Relaxed structures: Fm-3m NbN(100) on F-43m ZnSe(110)

9 cells of NbN(100) on 4 of ZnSe(110), with [01-2] along [1-1-1]; the film is strained by +4.7% and −1.3% in the plane and −0.3% along its normal. The learned potential PET-MAD placed the film on the substrate, for up to three pairs of terminations. DFT then relaxed up to 6 Å on each side of the interface, with the rest of the substrate held and the rest of the film rigid, and the same atoms of each slab alone.

The interface (54 N, 54 Nb, 40 Se and 40 Zn atoms), relaxed in r2SCAN+rVV10:
188
Lattice="7.9828 5.6447 0 -7.9828 5.6447 0 0 0 44.8" pbc="T T F"
Se -3.995 4.356 6.525
Se -0.003 4.356 6.525
Se 3.988 4.356 6.525
Se -0.003 10.001 6.525
Zn -2 3.236 7.157
Zn 1.991 3.236 7.157
Zn -2 8.88 7.157
Zn 1.991 8.88 7.157
Zn -3.991 5.633 8.594
Zn 0.001 5.633 8.594
Zn 3.992 5.633 8.594
Zn 0.001 11.277 8.594
Se -5.988 7.052 8.695
Se -1.996 7.052 8.695
Se 1.995 7.052 8.695
Se 5.987 7.052 8.695
Se -3.991 4.252 10.65
Se 0 4.252 10.65
Se 3.992 4.252 10.65
Se 0 9.897 10.65
Zn -1.994 2.833 10.693
Zn 1.997 2.833 10.693
Zn -1.994 8.478 10.693
Zn 1.997 8.478 10.693
Zn 0 0 12.663
Se -1.996 1.411 12.663
Se 1.996 1.411 12.663
Zn -3.991 5.645 12.663
Zn 0 5.645 12.663
Zn 3.991 5.645 12.663
Se -1.996 7.056 12.663
Se 1.996 7.056 12.663
Zn -1.996 2.822 14.659
Zn 1.996 2.822 14.659
Se -3.991 4.234 14.659
Se 0 4.234 14.659
Se 3.991 4.233 14.659
Zn -1.996 8.467 14.659
Zn 1.996 8.467 14.659
Se 0 9.878 14.659
Zn 0 0 16.654
Se -1.996 1.411 16.654
Se 1.996 1.411 16.654
Zn -3.991 5.645 16.654
Zn 0 5.645 16.654
Zn 3.991 5.645 16.654
Se -1.996 7.056 16.654
Se 1.996 7.056 16.654
Zn -1.996 2.822 18.65
Zn 1.996 2.822 18.65
Se -3.991 4.234 18.65
Se 0 4.234 18.65
Se 3.991 4.233 18.65
Zn -1.996 8.467 18.65
Zn 1.996 8.467 18.65
Se 0 9.878 18.65
Zn 0.008 0.046 20.61
Zn -0.021 5.635 20.641
Zn 4.008 5.658 20.617
Se 1.992 7.032 20.635
Se -2.009 7.052 20.648
Se -1.994 1.443 20.675
Se 2.004 1.437 20.658
Zn -4.002 5.632 20.66
Se 3.953 4.201 22.598
Zn 1.987 8.532 22.557
Zn -1.96 8.55 22.589
Se 0.02 9.903 22.552
Zn -2.038 2.809 22.741
Zn 1.961 2.777 22.721
Se -3.988 4.241 22.67
Se -0.018 4.229 22.681
Zn 4.002 5.967 24.182
Zn -0.046 6.05 24.228
Se 6.107 6.903 24.649
Se -6.035 6.982 24.628
Se -2.016 7.261 24.641
Zn -3.943 5.651 24.713
Se 2.036 7.201 24.691
Zn 0.106 10.87 24.826
N -3.141 2.946 27.171
N 1.301 3.708 27.191
N -5.69 4.77 27.237
N -3.966 7.283 27.242
Nb 1.925 1.666 27.322
N -1.303 5.439 27.322
N 3.309 6.017 27.282
N 0.405 7.966 27.295
N -0.294 1.109 27.44
Nb -0.932 3.241 27.444
N 5.851 4.197 27.379
Nb -3.59 4.915 27.363
Nb 1.091 5.897 27.416
Nb 5.51 6.617 27.385
Nb -1.897 7.586 27.389
Nb 2.608 8.141 27.385
Nb 0.249 10.018 27.386
Nb 3.61 3.858 27.459
Nb -2.896 2.899 29.428
Nb 1.557 3.677 29.378
Nb -3.757 7.261 29.429
N 1.9 1.385 29.471
N -0.672 3.392 29.481
N 3.797 3.812 29.532
Nb -5.731 4.713 29.475
N -3.521 5.069 29.496
Nb -1.379 5.535 29.487
N 0.878 5.834 29.498
Nb 3.144 5.955 29.48
N 5.416 6.294 29.506
Nb 0.684 8.072 29.499
N 2.914 8.194 29.509
Nb -2.014 9.704 29.464
N 0.044 10.274 29.546
Nb -0.378 1.178 29.583
N -1.517 7.65 29.558
N -3.107 3.046 31.649
N 1.284 3.587 31.597
N -3.999 7.472 31.631
N -0.243 0.889 31.735
Nb 1.851 1.546 31.704
Nb -0.892 3.088 31.65
Nb 3.479 3.99 31.718
N 5.886 4.185 31.717
N -5.612 5 31.654
Nb -3.381 5.317 31.732
N -1.124 5.353 31.693
Nb 1.165 5.688 31.695
N 3.306 6.235 31.683
Nb 5.537 6.528 31.683
Nb -1.807 7.508 31.727
N 0.467 7.786 31.671
Nb 2.631 8.419 31.701
Nb 0.28 9.964 31.719
Nb -0.27 1.024 33.846
Nb -2.931 2.906 33.846
N -0.714 3.219 33.846
Nb 1.504 3.533 33.846
N 3.721 3.846 33.846
Nb -5.592 4.787 33.846
N -3.375 5.101 33.846
Nb -1.157 5.415 33.846
N 1.06 5.728 33.846
Nb 3.278 6.042 33.846
N 5.495 6.355 33.846
N -6.036 6.983 33.846
Nb -3.818 7.296 33.846
N -1.601 7.61 33.846
Nb 0.617 7.923 33.846
N 2.834 8.237 33.846
Nb -2.044 9.805 33.846
N 0.173 10.118 33.846
N -0.266 1.031 36
N -2.927 2.912 36
N 1.508 3.539 36
N -5.588 4.794 36
N -1.153 5.421 36
N 3.282 6.048 36
N -3.814 7.303 36
N 0.621 7.93 36
N -2.04 9.811 36
Nb -0.709 3.227 36.165
Nb 3.726 3.854 36.165
Nb -3.37 5.109 36.165
Nb 1.065 5.736 36.165
Nb 5.5 6.363 36.165
Nb -6.031 6.991 36.165
Nb -1.596 7.618 36.165
Nb 2.839 8.245 36.165
Nb 0.178 10.126 36.165
Nb -0.269 1.034 38.086
Nb -2.93 2.916 38.086
Nb 1.505 3.543 38.086
Nb -5.591 4.797 38.086
Nb -1.156 5.424 38.086
Nb 3.279 6.052 38.086
Nb -3.817 7.306 38.086
Nb 0.618 7.933 38.086
Nb -2.043 9.815 38.086
N -0.711 3.227 38.35
N 3.724 3.854 38.35
N -3.372 5.109 38.35
N 1.063 5.736 38.35
N 5.498 6.363 38.35
N -6.033 6.99 38.35
N -1.598 7.618 38.35
N 2.837 8.245 38.35
N 0.176 10.126 38.35

The strained slab of Fm-3m NbN(100) alone (54 N and 54 Nb atoms), relaxed in r2SCAN+rVV10:
108
Lattice="7.9828 5.6447 0 -7.9828 5.6447 0 0 0 25.6" pbc="T T F"
N -3.34 3.072 7.084
N 2.949 6.146 7.144
N 1.113 3.714 7.222
N -1.456 5.539 7.179
N 0.302 8.108 7.205
N -0.598 1.221 7.256
N -5.888 4.928 7.339
N -4.032 7.413 7.295
N 5.673 4.289 7.364
Nb 1.721 1.631 7.53
Nb -1.145 3.366 7.486
Nb 3.322 3.96 7.537
Nb -3.691 5.181 7.512
Nb 0.773 5.889 7.502
Nb 5.036 6.639 7.493
Nb -1.775 7.674 7.521
Nb 2.463 8.331 7.5
Nb -0.2 10.426 7.552
Nb -3.103 2.982 9.391
Nb 1.363 3.625 9.448
Nb -0.555 1.016 9.489
N -0.902 3.325 9.544
Nb 5.818 4.336 9.545
Nb -1.305 5.604 9.467
Nb 3.082 6.137 9.45
Nb -4.165 7.28 9.534
Nb 0.364 7.918 9.478
N 2.594 8.367 9.549
N 1.594 1.452 9.636
N 3.572 3.925 9.61
Nb -5.712 5 9.567
N -3.483 5.161 9.569
N 0.915 5.767 9.585
N 5.249 6.47 9.613
N -1.924 7.762 9.583
N 0.071 10.142 9.6
N -3.228 3.043 11.614
N -0.577 1.155 11.719
N 1.099 3.73 11.657
N 5.52 4.381 11.725
N -5.983 5.016 11.735
N -1.509 5.607 11.674
N 2.923 6.222 11.673
N -4.05 7.426 11.739
N 0.404 8.052 11.69
Nb 1.603 1.626 11.841
Nb -1.091 3.414 11.826
Nb 3.299 4.007 11.821
Nb -3.736 5.183 11.766
Nb 0.676 5.862 11.817
Nb -1.833 7.911 11.801
Nb 2.576 8.512 11.798
Nb -0.228 10.2 11.773
Nb 5.077 6.552 11.858
Nb -0.316 1.027 13.903
Nb -2.977 2.908 13.903
N -0.76 3.222 13.903
Nb 1.457 3.535 13.903
N 3.675 3.849 13.903
Nb -5.638 4.79 13.903
N -3.421 5.103 13.903
Nb -1.204 5.417 13.903
N 1.014 5.731 13.903
Nb 3.231 6.044 13.903
N 5.449 6.358 13.903
N -6.082 6.985 13.903
Nb -3.864 7.299 13.903
N -1.647 7.612 13.903
Nb 0.57 7.926 13.903
N 2.788 8.239 13.903
Nb -2.091 9.807 13.903
N 0.127 10.121 13.903
N -0.312 1.033 16.057
N -2.973 2.915 16.057
N 1.462 3.542 16.057
N 5.897 4.169 16.057
N -5.634 4.796 16.057
N -1.199 5.423 16.057
N 3.236 6.051 16.057
N -3.86 7.305 16.057
N 0.575 7.932 16.057
Nb 1.905 1.348 16.222
Nb -0.755 3.23 16.222
Nb 3.679 3.857 16.222
Nb -3.416 5.111 16.222
Nb 1.019 5.739 16.222
Nb 5.453 6.366 16.222
Nb -1.643 7.62 16.222
Nb 2.792 8.247 16.222
Nb 0.131 10.129 16.222
Nb -0.315 1.036 18.143
Nb -2.976 2.918 18.143
Nb 1.458 3.545 18.143
Nb 5.893 4.172 18.143
Nb -5.637 4.8 18.143
Nb -1.202 5.427 18.143
Nb 3.232 6.054 18.143
Nb -3.863 7.308 18.143
Nb 0.572 7.936 18.143
N 1.904 1.348 18.407
N -0.757 3.23 18.407
N 3.678 3.857 18.407
N -3.418 5.111 18.407
N 1.017 5.738 18.407
N 5.452 6.366 18.407
N -1.644 7.62 18.407
N 2.791 8.247 18.407
N 0.13 10.129 18.407
